Relaxed structures from a DFT study of these cases:
- the reaction Zr(Me2amd)* + F* + H(Me2amd)(g) → Zr(Me2amd)2* + HF(g) (Me2amd = N,N'-dimethylacetamidinate) at a top Zr atom (originally bonded to already come out onto the surface, 6.4 Å from its site, and has 6 F) on fluorinated monoclinic ZrO2(-111), with 18.0 F per nm²
- the reaction Zr(Me2amd)2* + 2 F* → Zr vacancy + ZrF2(Me2amd)2(g) (Me2amd = N,N'-dimethylacetamidinate) at a top Zr atom (originally bonded to already come out onto the surface, 6.4 Å from its site, and has 6 F) on fluorinated monoclinic ZrO2(-111), with 18.0 F per nm²
- the reaction Zr* + 4 F* → Zr vacancy + ZrF4(g) at a top Zr atom (originally bonded to already come out onto the surface, 6.4 Å from its site, and has 6 F) on fluorinated monoclinic ZrO2(-111), with 18.0 F per nm²
- the reaction Zr* + 4 F* + 2 H(Me2amd)(g) → Zr vacancy + ZrF2(Me2amd)2(g) + 2 HF(g) (Me2amd = N,N'-dimethylacetamidinate) at a top Zr atom (originally bonded to already come out onto the surface, 6.4 Å from its site, and has 6 F) on fluorinated monoclinic ZrO2(-111), with 18.0 F per nm²
- a top Zr atom (originally bonded to already come out onto the surface, 6.4 Å from its site, and has 6 F) carrying 1 Me2amd (the surface has 1 F fewer; Me2amd = N,N'-dimethylacetamidinate) on fluorinated monoclinic ZrO2(-111), with 18.0 F per nm²
- a top Zr atom (originally bonded to already come out onto the surface, 6.4 Å from its site, and has 6 F) carrying 2 Me2amd (the surface has 2 F fewer; Me2amd = N,N'-dimethylacetamidinate) on fluorinated monoclinic ZrO2(-111), with 18.0 F per nm²

They can include metastable forms and reference structures, such as a clean host or a free molecule. Learned potentials proposed many of the starting structures, and made any amorphous part.

A slab (C8F46H18N4O48Zr36), relaxed in r2SCAN+rVV10 with the first 48 atoms held:
160
Lattice="11.9703 0 0 -4.9808 11.1149 0 0 0 30" pbc="T T F"
F 9.416 1.998 6.005
F 3.769 5.708 6.004
F -1.879 9.416 6
F 6.556 1.361 6.582
F 0.907 5.067 6.582
F 7.224 8.771 6.582
F 2.499 2.951 6.812
F 8.819 6.657 6.812
F 3.168 10.36 6.813
F -0.054 2.424 6.918
F 6.268 6.127 6.92
F 0.618 9.832 6.919
F 1.662 0.015 7.116
F 7.983 3.722 7.116
F 2.332 7.427 7.116
F 10.669 0.321 7.457
F 5.018 4.027 7.457
F -0.633 7.733 7.457
Zr 9.733 2.516 7.792
Zr 4.082 6.221 7.793
Zr -1.568 9.925 7.79
O 4.276 0.652 7.855
O -1.375 4.358 7.854
O 4.945 8.062 7.856
Zr 6.382 0.217 8.083
Zr 0.73 3.923 8.081
Zr 7.05 7.628 8.082
Zr 3.832 2.529 8.253
Zr -1.818 6.235 8.253
Zr 4.502 9.94 8.254
F 8.421 0.907 8.529
F 2.77 4.612 8.528
F -2.88 8.319 8.529
Zr 0.496 0.382 8.725
Zr 6.815 4.087 8.724
Zr 1.165 7.793 8.724
F 1.828 2.098 8.913
F 8.149 5.802 8.914
F 2.499 9.507 8.915
O 5.924 2.207 8.965
O 0.273 5.912 8.964
O 6.593 9.617 8.966
O -0.662 2.122 9.224
O 5.658 5.827 9.225
O 0.008 9.533 9.225
O 8.57 3.279 9.473
O 2.92 6.984 9.473
O -2.73 10.69 9.473
O 3.845 2.963 10.206
O -1.808 6.649 10.201
O 4.527 10.404 10.194
O 6.673 0.235 10.55
O 1.004 3.94 10.528
O 7.329 7.632 10.544
O 0.225 0.307 10.83
O 6.556 4.011 10.819
O 0.9 7.702 10.842
Zr -0.106 5.728 11.139
Zr 5.541 2.034 11.161
Zr 6.221 9.442 11.151
O 4.25 0.464 11.279
Zr -0.246 2.356 11.304
O -1.397 4.151 11.342
Zr 6.036 6.064 11.333
O 4.909 7.868 11.271
Zr 0.393 9.784 11.354
Zr 8.621 3.54 11.486
Zr 2.969 7.254 11.51
O 9.761 1.745 11.633
O 4.072 5.45 11.593
O -1.568 9.151 11.582
Zr -2.691 10.992 11.559
Zr 8.453 0.155 11.774
Zr 2.819 3.817 11.818
Zr -2.856 7.591 11.766
O 1.759 1.917 12.096
O 8.098 5.568 12.099
O 2.475 9.305 12.064
O 7.352 2.008 12.338
O -3.971 9.4 12.343
O 1.668 5.661 12.358
O 4.538 2.949 12.7
O -1.183 6.606 12.686
O 5.123 10.263 12.679
F -0.183 2.749 13.38
O 6.066 6.447 13.398
O 0.486 10.148 13.401
O 2.716 0.048 13.65
F 8.873 3.737 13.695
O 3.25 7.42 13.689
O -3.232 7.457 13.891
O 8.093 0.034 13.967
O 2.443 3.739 13.978
F 0.748 7.604 14.048
O 0.157 0.166 14.17
Zr 7.73 5.549 14.186
Zr 2.159 9.253 14.169
Zr 1.439 1.732 14.357
Zr 2.07 5.729 14.499
Zr 7.542 2.034 14.626
O 6.58 3.895 14.566
F 0.03 5.307 14.624
F 6.311 8.856 14.58
Zr -3.542 9.523 14.621
O 5.651 1.445 14.74
Zr -1.262 7.041 14.68
Zr 5.253 10.909 14.68
F 9.743 1.735 14.82
Zr 4.578 3.399 14.822
O -1.479 9.014 14.939
O 4.073 5.407 14.991
Zr 4.954 7.206 15.074
Zr -0.657 10.958 15.117
F 4.023 9.215 15.308
F 3.292 1.828 15.412
F 9.413 5.603 15.477
F 6.757 6.361 15.809
F 1.193 9.941 15.813
F 2.246 7.543 15.929
F -2.995 11.048 15.929
F 0.686 2.46 15.956
F -3.8 8.611 16.299
F 7.791 1.847 16.516
F 1.8 5.232 16.463
F -0.324 7.039 16.545
F 5.738 10.715 16.528
F 4.818 3.404 16.737
F 4.665 7.24 16.98
F -0.652 11.045 17.033
H -0.61 3.881 17.409
H 3.206 10.574 17.779
Zr 1.392 6.968 17.864
H -1.693 5.115 18.074
H 4.279 9.2 18.078
C -0.854 4.46 18.305
H 2.215 2.953 18.375
C 3.419 9.74 18.458
N 2.293 8.836 18.573
H -1.655 9.252 18.642
H 6.205 0.254 18.722
N 0.261 5.274 18.75
H 4.154 4.606 18.82
N 0.194 8.303 19.038
C 1.118 9.269 19.035
H -1.182 3.768 19.087
C 1.411 4.748 19.13
N 2.375 5.689 19.244
H -1.732 7.582 19.222
C 1.689 3.293 19.273
C -1.204 8.529 19.328
H 0.775 2.712 19.366
H 3.687 10.167 19.43
C 3.755 5.338 19.529
H 4.363 6.238 19.461
C 0.894 10.668 19.49
H -0.153 10.858 19.707
H 2.342 3.102 20.125
H -1.349 8.876 20.356
H 1.495 10.85 20.385
H 3.853 4.939 20.544

A slab (C8F46H18N4O48Zr36), relaxed in r2SCAN+rVV10 with the first 48 atoms held:
160
Lattice="11.9703 0 0 -4.9808 11.1149 0 0 0 30" pbc="T T F"
F 9.416 1.998 6.005
F 3.769 5.708 6.004
F -1.879 9.416 6
F 6.556 1.361 6.582
F 0.907 5.067 6.582
F 7.224 8.771 6.582
F 2.499 2.951 6.812
F 8.819 6.657 6.812
F 3.168 10.36 6.813
F -0.054 2.424 6.918
F 6.268 6.127 6.92
F 0.618 9.832 6.919
F 1.662 0.015 7.116
F 7.983 3.722 7.116
F 2.332 7.427 7.116
F 10.669 0.321 7.457
F 5.018 4.027 7.457
F -0.633 7.733 7.457
Zr 9.733 2.516 7.792
Zr 4.082 6.221 7.793
Zr -1.568 9.925 7.79
O 4.276 0.652 7.855
O -1.375 4.358 7.854
O 4.945 8.062 7.856
Zr 6.382 0.217 8.083
Zr 0.73 3.923 8.081
Zr 7.05 7.628 8.082
Zr 3.832 2.529 8.253
Zr -1.818 6.235 8.253
Zr 4.502 9.94 8.254
F 8.421 0.907 8.529
F 2.77 4.612 8.528
F -2.88 8.319 8.529
Zr 0.496 0.382 8.725
Zr 6.815 4.087 8.724
Zr 1.165 7.793 8.724
F 1.828 2.098 8.913
F 8.149 5.802 8.914
F 2.499 9.507 8.915
O 5.924 2.207 8.965
O 0.273 5.912 8.964
O 6.593 9.617 8.966
O -0.662 2.122 9.224
O 5.658 5.827 9.225
O 0.008 9.533 9.225
O 8.57 3.279 9.473
O 2.92 6.984 9.473
O -2.73 10.69 9.473
O 3.841 2.95 10.208
O -1.813 6.639 10.209
O 4.529 10.408 10.197
O 6.671 0.241 10.536
O 1.002 3.937 10.544
O 7.34 7.634 10.557
O 0.225 0.302 10.83
O 6.551 4.006 10.82
O 0.899 7.705 10.847
Zr 5.551 2.022 11.135
Zr -0.114 5.743 11.167
O 4.909 7.872 11.248
Zr 6.222 9.434 11.155
O 4.251 0.463 11.297
Zr -0.261 2.356 11.295
Zr 6.035 6.076 11.345
O -1.396 4.143 11.37
Zr 0.396 9.782 11.352
Zr 8.612 3.541 11.488
Zr 2.968 7.253 11.517
Zr -2.689 10.958 11.538
O 9.755 1.748 11.627
O 4.068 5.439 11.569
O -1.57 9.145 11.567
Zr 8.457 0.153 11.781
Zr 2.799 3.846 11.805
Zr -2.845 7.573 11.801
O 2.475 9.323 12.044
O 1.753 1.896 12.09
O 8.095 5.559 12.101
O 7.34 2.001 12.337
O 1.672 5.666 12.38
O -3.975 9.395 12.367
O 4.542 2.949 12.698
O -1.162 6.61 12.703
O 5.149 10.289 12.691
F -0.192 2.662 13.417
O 6.049 6.466 13.392
O 0.489 10.126 13.4
O 2.687 0.034 13.635
O 3.269 7.445 13.624
F 8.825 3.709 13.697
O 2.439 3.692 13.94
O -3.25 7.433 13.919
O 8.094 0.031 13.979
Zr 1.489 1.679 14.249
Zr 7.682 5.561 14.187
F 0.782 7.566 14.187
Zr 2.178 9.217 14.153
O 0.181 0.146 14.336
Zr 7.56 2.033 14.641
O 6.546 3.879 14.624
F 0.048 5.242 14.622
Zr 2.071 5.725 14.565
F 6.262 8.842 14.637
Zr 4.576 3.351 14.707
Zr -3.543 9.472 14.65
Zr 5.232 10.873 14.72
O 5.668 1.44 14.78
F 9.748 1.716 14.846
Zr -1.258 6.983 14.779
O 4.124 5.35 14.909
O -1.486 8.984 14.905
Zr -0.637 10.877 15.136
Zr 4.869 7.193 15.186
F 3.324 1.74 15.311
F 3.973 9.235 15.345
F 9.362 5.53 15.462
F 6.717 6.319 15.817
F 1.175 9.815 15.805
F 2.602 7.257 15.894
F -2.812 10.915 15.988
F 1.034 2.389 16.119
F -3.828 8.584 16.334
F 1.895 4.825 16.384
F 7.802 2.049 16.54
F -0.477 6.958 16.551
F 5.603 10.768 16.599
F 4.063 3.486 16.766
H -1.201 3.558 16.793
F 4.491 0.059 17.029
F 4.897 7.415 17.073
Zr 2.182 3.207 17.835
C -1.224 3.906 17.827
H -1.709 4.883 17.837
H -4.182 10.685 18.232
N 0.122 3.95 18.341
H 10.132 3.197 18.392
H -0.339 0.877 18.537
H 5.583 1.382 18.597
C 0.585 0.421 18.886
N 1.635 1.413 18.861
H 0.113 6.958 18.892
H -1.974 10.151 18.936
H 5.543 3.104 18.969
N 3.688 2.193 19.087
C 0.625 4.917 19.069
C 2.899 1.133 19.215
C 5.125 2.136 19.241
N 1.949 4.723 19.288
H 2.782 6.663 19.473
H -1.169 5.97 19.592
C -0.094 6.123 19.567
C -1.66 10.894 19.67
H -0.584 10.83 19.801
H 0.418 0.046 19.901
H 3.811 5.319 19.966
C 2.785 5.686 19.967
H 5.403 1.933 20.28
H 0.257 6.393 20.563
H -2.16 10.659 20.613
H 2.485 5.818 21.012

A slab (C8F46H18N4O48Zr36), relaxed in r2SCAN+rVV10 with the first 48 atoms held:
160
Lattice="11.9703 0 0 -4.9808 11.1149 0 0 0 30" pbc="T T F"
F 9.416 1.998 6.005
F 3.769 5.708 6.004
F -1.879 9.416 6
F 6.556 1.361 6.582
F 0.907 5.067 6.582
F 7.224 8.771 6.582
F 2.499 2.951 6.812
F 8.819 6.657 6.812
F 3.168 10.36 6.813
F -0.054 2.424 6.918
F 6.268 6.127 6.92
F 0.618 9.832 6.919
F 1.662 0.015 7.116
F 7.983 3.722 7.116
F 2.332 7.427 7.116
F 10.669 0.321 7.457
F 5.018 4.027 7.457
F -0.633 7.733 7.457
Zr 9.733 2.516 7.792
Zr 4.082 6.221 7.793
Zr -1.568 9.925 7.79
O 4.276 0.652 7.855
O -1.375 4.358 7.854
O 4.945 8.062 7.856
Zr 6.382 0.217 8.083
Zr 0.73 3.923 8.081
Zr 7.05 7.628 8.082
Zr 3.832 2.529 8.253
Zr -1.818 6.235 8.253
Zr 4.502 9.94 8.254
F 8.421 0.907 8.529
F 2.77 4.612 8.528
F -2.88 8.319 8.529
Zr 0.496 0.382 8.725
Zr 6.815 4.087 8.724
Zr 1.165 7.793 8.724
F 1.828 2.098 8.913
F 8.149 5.802 8.914
F 2.499 9.507 8.915
O 5.924 2.207 8.965
O 0.273 5.912 8.964
O 6.593 9.617 8.966
O -0.662 2.122 9.224
O 5.658 5.827 9.225
O 0.008 9.533 9.225
O 8.57 3.279 9.473
O 2.92 6.984 9.473
O -2.73 10.69 9.473
O 3.841 2.95 10.208
O -1.813 6.639 10.208
O 4.529 10.409 10.197
O 6.671 0.242 10.536
O 1.003 3.937 10.544
O 7.34 7.634 10.556
O 0.225 0.302 10.829
O 6.552 4.006 10.82
O 0.899 7.705 10.847
Zr 5.551 2.022 11.135
Zr -0.114 5.743 11.167
O 4.909 7.872 11.248
Zr 6.221 9.434 11.155
O 4.252 0.463 11.297
Zr -0.261 2.356 11.295
Zr 6.035 6.076 11.344
O -1.396 4.143 11.369
Zr 0.396 9.782 11.353
Zr 8.612 3.541 11.488
Zr 2.968 7.254 11.517
Zr -2.689 10.958 11.538
O 9.755 1.748 11.628
O 4.068 5.439 11.569
O -1.569 9.145 11.567
Zr 8.457 0.153 11.781
Zr 2.799 3.846 11.805
Zr -2.845 7.573 11.799
O 2.474 9.323 12.045
O 1.754 1.896 12.09
O 8.094 5.56 12.101
O 7.34 2.001 12.338
O 1.672 5.666 12.379
O -3.975 9.395 12.365
O 4.543 2.949 12.698
O -1.164 6.609 12.702
O 5.148 10.289 12.691
F -0.191 2.664 13.417
O 6.049 6.467 13.392
O 0.49 10.128 13.402
O 2.689 0.032 13.634
O 3.27 7.445 13.622
F 8.825 3.711 13.698
O 2.439 3.693 13.94
O -3.25 7.435 13.919
O 8.094 0.031 13.98
Zr 1.49 1.678 14.248
Zr 7.682 5.561 14.187
F 0.779 7.568 14.179
Zr 2.178 9.216 14.157
O 0.181 0.146 14.331
Zr 7.56 2.034 14.641
O 6.546 3.881 14.626
F 0.046 5.242 14.617
Zr 2.069 5.727 14.564
F 6.263 8.844 14.636
Zr 4.575 3.353 14.708
Zr -3.543 9.473 14.65
Zr 5.232 10.875 14.718
O 5.669 1.442 14.782
F 9.75 1.718 14.842
Zr -1.258 6.984 14.778
O 4.122 5.352 14.91
O -1.486 8.985 14.909
Zr -0.636 10.878 15.136
Zr 4.871 7.194 15.183
F 3.325 1.741 15.307
F 3.976 9.236 15.345
F 9.361 5.534 15.463
F 6.718 6.322 15.817
F 1.174 9.816 15.807
F 2.591 7.267 15.887
F -2.816 10.919 15.986
F 1.037 2.389 16.116
F -3.827 8.586 16.335
F 1.889 4.833 16.384
F 7.807 2.05 16.539
F -0.474 6.954 16.548
F 5.605 10.771 16.598
H -1.186 3.633 16.708
F 4.055 3.488 16.763
F 4.49 0.066 17.029
F 4.89 7.407 17.071
Zr 2.172 3.218 17.835
C -1.238 3.871 17.773
H -1.775 4.815 17.874
H -4.169 10.694 18.22
H 10.15 3.077 18.252
N 0.097 3.929 18.312
H -0.335 0.87 18.553
H 5.582 1.438 18.577
C 0.596 0.418 18.887
N 1.637 1.421 18.867
H -0.074 6.895 18.892
H 5.53 3.15 18.994
H -1.978 10.167 18.953
N 3.682 2.22 19.095
C 0.57 4.89 19.067
C 2.902 1.152 19.219
C 5.12 2.171 19.242
N 1.897 4.725 19.29
C -0.189 6.062 19.59
H 2.639 6.684 19.595
H -1.25 5.841 19.677
C -1.642 10.916 19.671
H -0.562 10.853 19.769
H 0.442 0.028 19.899
H 3.742 5.364 19.979
C 2.699 5.678 20.021
H 5.405 1.943 20.274
H 0.197 6.369 20.561
H -2.112 10.689 20.632
H 2.411 5.724 21.077
